Relaxed structures from a DFT study of the Si vacancy on Si-terminated C49 ZrSi2(130)

They can include metastable forms and reference structures, such as a clean host or a free molecule. Learned potentials proposed many of the starting structures, and made any amorphous part.

The clean face (13 Si and 6 Zr atoms), relaxed in r2SCAN with the first 9 atoms held:
19
Lattice="3.6664 0 0 0 9.2654 0 0 0 24" pbc="T T F"
Si 0.917 7.846 6.5
Zr 0.917 1.397 6.702
Si 0.917 4.377 6.783
Si 2.75 3.145 7.7
Zr 2.75 6.125 7.781
Si 2.75 8.941 7.983
Si 0.917 0.782 9.458
Zr 0.917 3.599 9.661
Si 0.917 6.579 9.742
Si 2.75 5.359 10.654
Zr 2.75 8.307 10.796
Si 2.75 1.835 10.939
Si 0.917 2.91 12.316
Zr 0.917 5.806 12.626
Si 0.917 8.674 12.826
Zr 2.75 1.248 13.62
Si 2.75 4.043 13.775
Si 2.75 7.636 13.858
Si 0.917 3.02 14.905

A slab (52 Si and 24 Zr atoms), relaxed in r2SCAN with the first 36 atoms held:
76
Lattice="7.3328 -9.2654 0 7.3328 9.2654 0 0 0 24" pbc="T T F"
Si 4.583 -1.419 6.5
Si 8.249 -1.419 6.5
Si 11.916 -1.419 6.5
Si 8.249 7.846 6.5
Zr 8.249 -7.868 6.702
Zr 4.583 1.397 6.702
Zr 8.249 1.397 6.702
Zr 11.916 1.397 6.702
Si 4.583 -4.888 6.783
Si 8.249 -4.888 6.783
Si 4.583 4.377 6.783
Si 8.249 4.377 6.783
Si 6.416 -6.121 7.7
Si 2.75 3.145 7.7
Si 6.416 3.145 7.7
Si 10.083 3.145 7.7
Zr 2.75 -3.14 7.781
Zr 6.416 -3.14 7.781
Zr 10.083 -3.14 7.781
Zr 6.416 6.125 7.781
Si 2.75 -0.324 7.983
Si 6.416 -0.324 7.983
Si 10.083 -0.324 7.983
Si 13.749 -0.324 7.983
Si 0.917 0.782 9.458
Si 4.583 0.782 9.458
Si 8.249 0.782 9.458
Si 11.916 0.782 9.458
Zr 4.583 -5.667 9.661
Zr 8.249 -5.667 9.661
Si 4.583 -2.686 9.742
Si 8.249 -2.686 9.742
Si 11.916 -2.686 9.742
Zr 4.583 3.599 9.661
Zr 8.249 3.599 9.661
Si 8.249 6.579 9.742
Si 6.416 -3.907 10.653
Si 10.083 -3.907 10.653
Si 6.416 5.359 10.653
Si 10.083 5.359 10.653
Zr 2.75 -0.958 10.796
Zr 6.416 -0.958 10.796
Zr 10.083 -0.958 10.796
Zr 13.749 -0.958 10.796
Si 6.416 -7.43 10.938
Si 2.75 1.835 10.938
Si 6.416 1.835 10.938
Si 10.083 1.835 10.938
Si 8.249 -6.357 12.315
Si 4.583 2.908 12.315
Si 8.249 2.908 12.315
Si 11.916 2.908 12.315
Zr 4.583 -3.457 12.627
Zr 8.249 -3.457 12.627
Zr 11.916 -3.457 12.627
Zr 8.249 5.808 12.627
Si 0.917 -0.587 12.825
Si 4.583 -0.587 12.825
Si 8.249 -0.587 12.825
Si 11.916 -0.587 12.825
Zr 6.416 -8.014 13.621
Zr 2.75 1.251 13.621
Zr 6.416 1.251 13.621
Zr 10.083 1.251 13.621
Si 6.416 -5.22 13.772
Si 10.083 -5.22 13.772
Si 6.416 4.045 13.772
Si 10.083 4.045 13.772
Si 2.75 -1.626 13.859
Si 6.416 -1.626 13.859
Si 10.083 -1.626 13.859
Si 6.416 7.64 13.859
Si 8.249 -6.24 14.903
Si 4.583 3.026 14.903
Si 8.249 3.026 14.903
Si 11.916 3.026 14.903

A slab (51 Si and 24 Zr atoms), relaxed in r2SCAN with the first 36 atoms held:
75
Lattice="7.3328 -9.2654 0 7.3328 9.2654 0 0 0 24" pbc="T T F"
Si 4.583 -1.419 6.5
Si 8.249 -1.419 6.5
Si 11.916 -1.419 6.5
Si 8.249 7.846 6.5
Zr 8.249 -7.868 6.702
Zr 4.583 1.397 6.702
Zr 8.249 1.397 6.702
Zr 11.916 1.397 6.702
Si 4.583 -4.888 6.783
Si 8.249 -4.888 6.783
Si 4.583 4.377 6.783
Si 8.249 4.377 6.783
Si 6.416 -6.121 7.7
Si 2.75 3.145 7.7
Si 6.416 3.145 7.7
Si 10.083 3.145 7.7
Zr 2.75 -3.14 7.781
Zr 6.416 -3.14 7.781
Zr 10.083 -3.14 7.781
Zr 6.416 6.125 7.781
Si 2.75 -0.324 7.983
Si 6.416 -0.324 7.983
Si 10.083 -0.324 7.983
Si 13.749 -0.324 7.983
Si 0.917 0.782 9.458
Si 4.583 0.782 9.458
Si 8.249 0.782 9.458
Si 11.916 0.782 9.458
Zr 4.583 -5.667 9.661
Zr 8.249 -5.667 9.661
Si 4.583 -2.686 9.742
Si 8.249 -2.686 9.742
Si 11.916 -2.686 9.742
Zr 4.583 3.599 9.661
Zr 8.249 3.599 9.661
Si 8.249 6.579 9.742
Si 6.412 -3.905 10.65
Si 6.42 5.361 10.65
Si 10.083 5.364 10.646
Si 10.082 -3.928 10.739
Zr 6.416 -0.958 10.797
Zr 10.082 -0.963 10.794
Zr 13.749 -0.958 10.796
Zr 2.75 -0.943 10.799
Si 10.083 1.826 10.936
Si 2.75 1.863 10.95
Si 6.411 -7.427 10.956
Si 6.421 1.838 10.956
Si 8.238 -6.367 12.232
Si 4.595 2.899 12.232
Si 8.265 2.912 12.333
Si 11.901 2.912 12.333
Zr 8.184 -3.49 12.645
Zr 4.567 -3.446 12.631
Zr 4.648 5.776 12.645
Zr 8.265 5.819 12.631
Si 8.258 -0.614 12.846
Si 11.907 -0.614 12.846
Si 0.92 -0.534 12.835
Si 4.579 -0.534 12.834
Zr 6.408 -7.993 13.632
Zr 10.083 1.229 13.625
Zr 2.75 1.334 13.622
Zr 6.424 1.273 13.632
Si 6.338 -5.222 13.801
Si 10.082 -1.741 13.821
Si 6.397 -1.622 13.85
Si 6.494 4.043 13.802
Si 10.082 4.027 13.812
Si 6.435 7.643 13.85
Si 2.75 -1.581 13.853
Si 8.483 -5.836 14.501
Si 4.351 3.427 14.503
Si 8.268 2.979 14.94
Si 11.897 2.98 14.939

A slab (51 Si and 24 Zr atoms), relaxed in r2SCAN with the first 36 atoms held:
75
Lattice="7.3328 -9.2654 0 7.3328 9.2654 0 0 0 24" pbc="T T F"
Si 4.583 -1.419 6.5
Si 8.249 -1.419 6.5
Si 11.916 -1.419 6.5
Si 8.249 7.846 6.5
Zr 8.249 -7.868 6.702
Zr 4.583 1.397 6.702
Zr 8.249 1.397 6.702
Zr 11.916 1.397 6.702
Si 4.583 -4.888 6.783
Si 8.249 -4.888 6.783
Si 4.583 4.377 6.783
Si 8.249 4.377 6.783
Si 6.416 -6.121 7.7
Si 2.75 3.145 7.7
Si 6.416 3.145 7.7
Si 10.083 3.145 7.7
Zr 2.75 -3.14 7.781
Zr 6.416 -3.14 7.781
Zr 10.083 -3.14 7.781
Zr 6.416 6.125 7.781
Si 2.75 -0.324 7.983
Si 6.416 -0.324 7.983
Si 10.083 -0.324 7.983
Si 13.749 -0.324 7.983
Si 0.917 0.782 9.458
Si 4.583 0.782 9.458
Si 8.249 0.782 9.458
Si 11.916 0.782 9.458
Zr 4.583 -5.667 9.661
Zr 8.249 -5.667 9.661
Si 4.583 -2.686 9.742
Si 8.249 -2.686 9.742
Si 11.916 -2.686 9.742
Zr 4.583 3.599 9.661
Zr 8.249 3.599 9.661
Si 8.249 6.579 9.742
Si 6.415 -3.91 10.656
Si 10.083 -3.91 10.657
Si 6.416 5.363 10.654
Si 10.083 5.363 10.654
Zr 2.747 -0.954 10.796
Zr 6.417 -0.957 10.786
Zr 10.082 -0.957 10.787
Zr 13.752 -0.954 10.797
Si 6.419 -7.422 10.926
Si 2.747 1.843 10.926
Si 6.417 1.836 10.942
Si 10.082 1.836 10.942
Si 4.572 2.945 12.313
Si 8.249 2.923 12.315
Si 11.927 2.945 12.312
Si 8.249 -6.365 12.409
Zr 4.582 -3.468 12.628
Zr 11.917 -3.468 12.628
Zr 8.249 -3.443 12.609
Zr 8.249 5.808 12.635
Si 4.594 -0.582 12.808
Si 8.249 -0.576 12.834
Si 11.905 -0.582 12.808
Si 0.917 -0.562 12.855
Zr 6.361 -8.019 13.583
Zr 2.806 1.247 13.583
Zr 6.406 1.268 13.623
Zr 10.093 1.268 13.623
Si 6.538 -5.224 13.772
Si 9.96 -5.224 13.773
Si 6.414 4.048 13.775
Si 10.085 4.048 13.774
Si 2.759 -1.616 13.853
Si 6.412 -1.628 13.856
Si 10.086 -1.628 13.855
Si 6.407 7.65 13.853
Si 4.493 3.081 14.839
Si 12.005 3.081 14.838
Si 8.249 3.029 14.895

A slab (51 Si and 24 Zr atoms), relaxed in r2SCAN with the first 36 atoms held:
75
Lattice="7.3328 -9.2654 0 7.3328 9.2654 0 0 0 24" pbc="T T F"
Si 4.583 -1.419 6.5
Si 8.249 -1.419 6.5
Si 11.916 -1.419 6.5
Si 8.249 7.846 6.5
Zr 8.249 -7.868 6.702
Zr 4.583 1.397 6.702
Zr 8.249 1.397 6.702
Zr 11.916 1.397 6.702
Si 4.583 -4.888 6.783
Si 8.249 -4.888 6.783
Si 4.583 4.377 6.783
Si 8.249 4.377 6.783
Si 6.416 -6.121 7.7
Si 2.75 3.145 7.7
Si 6.416 3.145 7.7
Si 10.083 3.145 7.7
Zr 2.75 -3.14 7.781
Zr 6.416 -3.14 7.781
Zr 10.083 -3.14 7.781
Zr 6.416 6.125 7.781
Si 2.75 -0.324 7.983
Si 6.416 -0.324 7.983
Si 10.083 -0.324 7.983
Si 13.749 -0.324 7.983
Si 0.917 0.782 9.458
Si 4.583 0.782 9.458
Si 8.249 0.782 9.458
Si 11.916 0.782 9.458
Zr 4.583 -5.667 9.661
Zr 8.249 -5.667 9.661
Si 4.583 -2.686 9.742
Si 8.249 -2.686 9.742
Si 11.916 -2.686 9.742
Zr 4.583 3.599 9.661
Zr 8.249 3.599 9.661
Si 8.249 6.579 9.742
Si 6.416 -3.906 10.648
Si 10.075 -3.912 10.637
Si 10.089 5.353 10.636
Si 6.416 5.365 10.674
Zr 2.741 -0.957 10.811
Zr 6.416 -0.954 10.803
Zr 10.091 -0.957 10.81
Zr 13.749 -0.98 10.83
Si 6.416 -7.44 10.92
Si 2.75 1.834 10.945
Si 10.082 1.834 10.945
Si 6.416 1.838 10.95
Si 8.239 -6.361 12.299
Si 4.581 2.907 12.31
Si 8.252 2.908 12.31
Si 11.927 2.904 12.299
Zr 4.581 -3.456 12.629
Zr 8.252 -3.456 12.629
Zr 11.859 -3.489 12.591
Zr 8.306 5.776 12.591
Si 4.583 -0.578 12.844
Si 8.249 -0.579 12.845
Si 0.83 -0.681 12.902
Si 12.002 -0.68 12.902
Zr 6.416 -7.963 13.602
Zr 2.698 1.223 13.607
Zr 10.134 1.223 13.607
Zr 6.416 1.26 13.625
Si 6.416 -5.241 13.716
Si 10.069 -5.232 13.752
Si 2.717 -1.647 13.8
Si 10.116 -1.647 13.8
Si 10.096 4.033 13.753
Si 6.416 4.145 13.826
Si 6.416 -1.624 13.86
Si 8.256 -6.224 14.89
Si 4.575 3.027 14.858
Si 8.257 3.028 14.857
Si 11.909 3.04 14.891

A slab (51 Si and 24 Zr atoms), relaxed in r2SCAN with the first 36 atoms held:
75
Lattice="7.3328 -9.2654 0 7.3328 9.2654 0 0 0 24" pbc="T T F"
Si 4.583 -1.419 6.5
Si 8.249 -1.419 6.5
Si 11.916 -1.419 6.5
Si 8.249 7.846 6.5
Zr 8.249 -7.868 6.702
Zr 4.583 1.397 6.702
Zr 8.249 1.397 6.702
Zr 11.916 1.397 6.702
Si 4.583 -4.888 6.783
Si 8.249 -4.888 6.783
Si 4.583 4.377 6.783
Si 8.249 4.377 6.783
Si 6.416 -6.121 7.7
Si 2.75 3.145 7.7
Si 6.416 3.145 7.7
Si 10.083 3.145 7.7
Zr 2.75 -3.14 7.781
Zr 6.416 -3.14 7.781
Zr 10.083 -3.14 7.781
Zr 6.416 6.125 7.781
Si 2.75 -0.324 7.983
Si 6.416 -0.324 7.983
Si 10.083 -0.324 7.983
Si 13.749 -0.324 7.983
Si 0.917 0.782 9.458
Si 4.583 0.782 9.458
Si 8.249 0.782 9.458
Si 11.916 0.782 9.458
Zr 4.583 -5.667 9.661
Zr 8.249 -5.667 9.661
Si 4.583 -2.686 9.742
Si 8.249 -2.686 9.742
Si 11.916 -2.686 9.742
Zr 4.583 3.599 9.661
Zr 8.249 3.599 9.661
Si 8.249 6.579 9.742
Si 10.081 -3.906 10.648
Si 10.084 5.36 10.648
Si 6.416 -3.896 10.659
Si 6.416 5.367 10.702
Zr 13.749 -0.968 10.807
Zr 2.744 -0.948 10.802
Zr 6.416 -0.945 10.807
Zr 10.089 -0.949 10.802
Si 6.416 -7.434 10.926
Si 2.736 1.837 10.926
Si 10.097 1.836 10.926
Si 6.416 1.855 10.953
Si 8.228 -6.351 12.299
Si 4.55 2.876 12.288
Si 8.282 2.876 12.288
Si 11.937 2.915 12.299
Zr 4.57 -3.467 12.644
Zr 8.262 -3.467 12.644
Zr 11.883 -3.493 12.641
Zr 8.282 5.773 12.641
Si 0.849 -0.623 12.85
Si 11.983 -0.623 12.85
Si 4.581 -0.551 12.857
Si 8.252 -0.551 12.856
Zr 6.416 -7.962 13.609
Zr 2.667 1.227 13.598
Zr 10.166 1.226 13.598
Zr 6.416 1.3 13.622
Si 6.416 -5.225 13.732
Si 10.148 -5.263 13.776
Si 2.715 -1.64 13.775
Si 10.117 -1.64 13.775
Si 10.017 4.002 13.776
Si 6.416 -1.592 13.872
Si 5.083 3.601 14.545
Si 7.749 3.602 14.545
Si 6.416 5.589 14.687
Si 8.282 -6.199 14.863
Si 11.883 3.066 14.863

A slab (51 Si and 24 Zr atoms), relaxed in r2SCAN with the first 36 atoms held:
75
Lattice="7.3328 -9.2654 0 7.3328 9.2654 0 0 0 24" pbc="T T F"
Si 4.583 -1.419 6.5
Si 8.249 -1.419 6.5
Si 11.916 -1.419 6.5
Si 8.249 7.846 6.5
Zr 8.249 -7.868 6.702
Zr 4.583 1.397 6.702
Zr 8.249 1.397 6.702
Zr 11.916 1.397 6.702
Si 4.583 -4.888 6.783
Si 8.249 -4.888 6.783
Si 4.583 4.377 6.783
Si 8.249 4.377 6.783
Si 6.416 -6.121 7.7
Si 2.75 3.145 7.7
Si 6.416 3.145 7.7
Si 10.083 3.145 7.7
Zr 2.75 -3.14 7.781
Zr 6.416 -3.14 7.781
Zr 10.083 -3.14 7.781
Zr 6.416 6.125 7.781
Si 2.75 -0.324 7.983
Si 6.416 -0.324 7.983
Si 10.083 -0.324 7.983
Si 13.749 -0.324 7.983
Si 0.917 0.782 9.458
Si 4.583 0.782 9.458
Si 8.249 0.782 9.458
Si 11.916 0.782 9.458
Zr 4.583 -5.667 9.661
Zr 8.249 -5.667 9.661
Si 4.583 -2.686 9.742
Si 8.249 -2.686 9.742
Si 11.916 -2.686 9.742
Zr 4.583 3.599 9.661
Zr 8.249 3.599 9.661
Si 8.249 6.579 9.742
Si 6.426 -3.914 10.636
Si 10.084 -3.906 10.658
Si 6.414 5.361 10.663
Si 10.08 5.372 10.685
Zr 2.764 -0.968 10.777
Zr 10.098 -0.955 10.804
Zr 6.406 -0.948 10.799
Zr 13.739 -0.946 10.787
Si 6.408 -7.415 10.911
Si 2.743 1.831 10.936
Si 6.404 1.836 10.947
Si 10.09 1.841 10.96
Si 4.524 2.94 12.325
Si 8.231 2.904 12.288
Si 11.923 2.981 12.332
Si 8.243 -6.372 12.385
Zr 4.647 -3.471 12.578
Zr 8.25 -3.444 12.613
Zr 8.213 5.758 12.648
Zr 11.916 -3.469 12.654
Si 0.994 -0.673 12.725
Si 11.911 -0.576 12.848
Si 4.505 -0.64 12.858
Si 8.251 -0.559 12.865
Zr 6.41 -8.044 13.576
Zr 2.691 1.218 13.648
Zr 6.361 1.249 13.61
Zr 10.101 1.293 13.635
Si 6.525 -5.239 13.728
Si 9.952 -5.241 13.766
Si 6.367 -1.633 13.78
Si 6.348 4.032 13.778
Si 6.474 7.62 13.837
Si 10.087 -1.616 13.886
Si 10.205 4.161 13.878
Si 8.272 3.126 14.781
Si 4.456 3.027 14.854
Si 12.066 3.013 14.879
Si 0.793 -0.418 15.079

A slab (51 Si and 24 Zr atoms), relaxed in r2SCAN with the first 36 atoms held:
75
Lattice="7.3328 -9.2654 0 7.3328 9.2654 0 0 0 24" pbc="T T F"
Si 4.583 -1.419 6.5
Si 8.249 -1.419 6.5
Si 11.916 -1.419 6.5
Si 8.249 7.846 6.5
Zr 8.249 -7.868 6.702
Zr 4.583 1.397 6.702
Zr 8.249 1.397 6.702
Zr 11.916 1.397 6.702
Si 4.583 -4.888 6.783
Si 8.249 -4.888 6.783
Si 4.583 4.377 6.783
Si 8.249 4.377 6.783
Si 6.416 -6.121 7.7
Si 2.75 3.145 7.7
Si 6.416 3.145 7.7
Si 10.083 3.145 7.7
Zr 2.75 -3.14 7.781
Zr 6.416 -3.14 7.781
Zr 10.083 -3.14 7.781
Zr 6.416 6.125 7.781
Si 2.75 -0.324 7.983
Si 6.416 -0.324 7.983
Si 10.083 -0.324 7.983
Si 13.749 -0.324 7.983
Si 0.917 0.782 9.458
Si 4.583 0.782 9.458
Si 8.249 0.782 9.458
Si 11.916 0.782 9.458
Zr 4.583 -5.667 9.661
Zr 8.249 -5.667 9.661
Si 4.583 -2.686 9.742
Si 8.249 -2.686 9.742
Si 11.916 -2.686 9.742
Zr 4.583 3.599 9.661
Zr 8.249 3.599 9.661
Si 8.249 6.579 9.742
Si 6.414 -3.906 10.648
Si 6.418 5.36 10.648
Si 10.083 -3.898 10.703
Si 10.083 5.37 10.659
Zr 10.083 -0.968 10.807
Zr 2.75 -0.945 10.807
Zr 6.423 -0.949 10.802
Zr 13.743 -0.948 10.802
Si 6.402 -7.429 10.926
Si 6.43 1.836 10.926
Si 10.083 1.832 10.926
Si 2.75 1.855 10.953
Si 8.216 -6.389 12.288
Si 4.616 2.876 12.288
Si 8.271 2.915 12.299
Si 11.895 2.915 12.299
Zr 4.596 -3.466 12.644
Zr 8.216 -3.493 12.641
Zr 4.616 5.773 12.642
Zr 8.236 5.799 12.644
Si 11.849 -0.623 12.85
Si 0.914 -0.551 12.857
Si 4.585 -0.551 12.856
Si 8.317 -0.623 12.85
Zr 6.499 1.226 13.598
Zr 13.666 1.227 13.598
Zr 2.75 1.3 13.622
Zr 10.083 1.304 13.61
Si 10.083 4.041 13.732
Si 6.482 -5.263 13.776
Si 6.451 -1.639 13.775
Si 6.351 4.002 13.775
Si 6.381 7.626 13.775
Si 2.75 -1.592 13.872
Si 8.749 -5.664 14.545
Si 4.083 3.601 14.545
Si 10.083 -3.677 14.687
Si 8.216 3.066 14.863
Si 11.949 3.067 14.863

A slab (51 Si and 24 Zr atoms), relaxed in r2SCAN with the first 36 atoms held:
75
Lattice="7.3328 -9.2654 0 7.3328 9.2654 0 0 0 24" pbc="T T F"
Si 4.583 -1.419 6.5
Si 8.249 -1.419 6.5
Si 11.916 -1.419 6.5
Si 8.249 7.846 6.5
Zr 8.249 -7.868 6.702
Zr 4.583 1.397 6.702
Zr 8.249 1.397 6.702
Zr 11.916 1.397 6.702
Si 4.583 -4.888 6.783
Si 8.249 -4.888 6.783
Si 4.583 4.377 6.783
Si 8.249 4.377 6.783
Si 6.416 -6.121 7.7
Si 2.75 3.145 7.7
Si 6.416 3.145 7.7
Si 10.083 3.145 7.7
Zr 2.75 -3.14 7.781
Zr 6.416 -3.14 7.781
Zr 10.083 -3.14 7.781
Zr 6.416 6.125 7.781
Si 2.75 -0.324 7.983
Si 6.416 -0.324 7.983
Si 10.083 -0.324 7.983
Si 13.749 -0.324 7.983
Si 0.917 0.782 9.458
Si 4.583 0.782 9.458
Si 8.249 0.782 9.458
Si 11.916 0.782 9.458
Zr 4.583 -5.667 9.661
Zr 8.249 -5.667 9.661
Si 4.583 -2.686 9.742
Si 8.249 -2.686 9.742
Si 11.916 -2.686 9.742
Zr 4.583 3.599 9.661
Zr 8.249 3.599 9.661
Si 8.249 6.579 9.742
Si 10.092 5.352 10.636
Si 6.418 -3.906 10.658
Si 10.08 -3.905 10.663
Si 6.413 5.372 10.684
Zr 6.432 -0.955 10.804
Zr 13.764 -0.969 10.777
Zr 2.74 -0.949 10.799
Zr 10.073 -0.946 10.787
Si 6.409 -7.435 10.936
Si 2.738 1.836 10.947
Si 10.075 1.85 10.91
Si 6.423 1.841 10.96
Si 8.191 -6.325 12.326
Si 4.565 2.903 12.288
Si 8.257 2.981 12.333
Si 11.91 2.894 12.385
Zr 11.879 -3.508 12.648
Zr 4.583 -3.444 12.613
Zr 8.313 5.794 12.578
Zr 8.25 -3.47 12.654
Si 11.995 -0.675 12.726
Si 8.245 -0.577 12.848
Si 0.838 -0.64 12.859
Si 4.585 -0.559 12.865
Zr 2.694 1.249 13.61
Zr 10.076 1.222 13.576
Zr 13.69 1.219 13.648
Zr 6.435 1.293 13.635
Si 10.19 4.027 13.727
Si 6.286 -5.241 13.766
Si 10.015 -5.235 13.778
Si 2.701 -1.633 13.78
Si 10.142 -1.645 13.837
Si 6.421 -1.617 13.886
Si 6.536 4.16 13.877
Si 4.605 3.122 14.783
Si 8.123 -6.238 14.854
Si 8.398 3.014 14.879
Si 11.793 -0.416 15.079
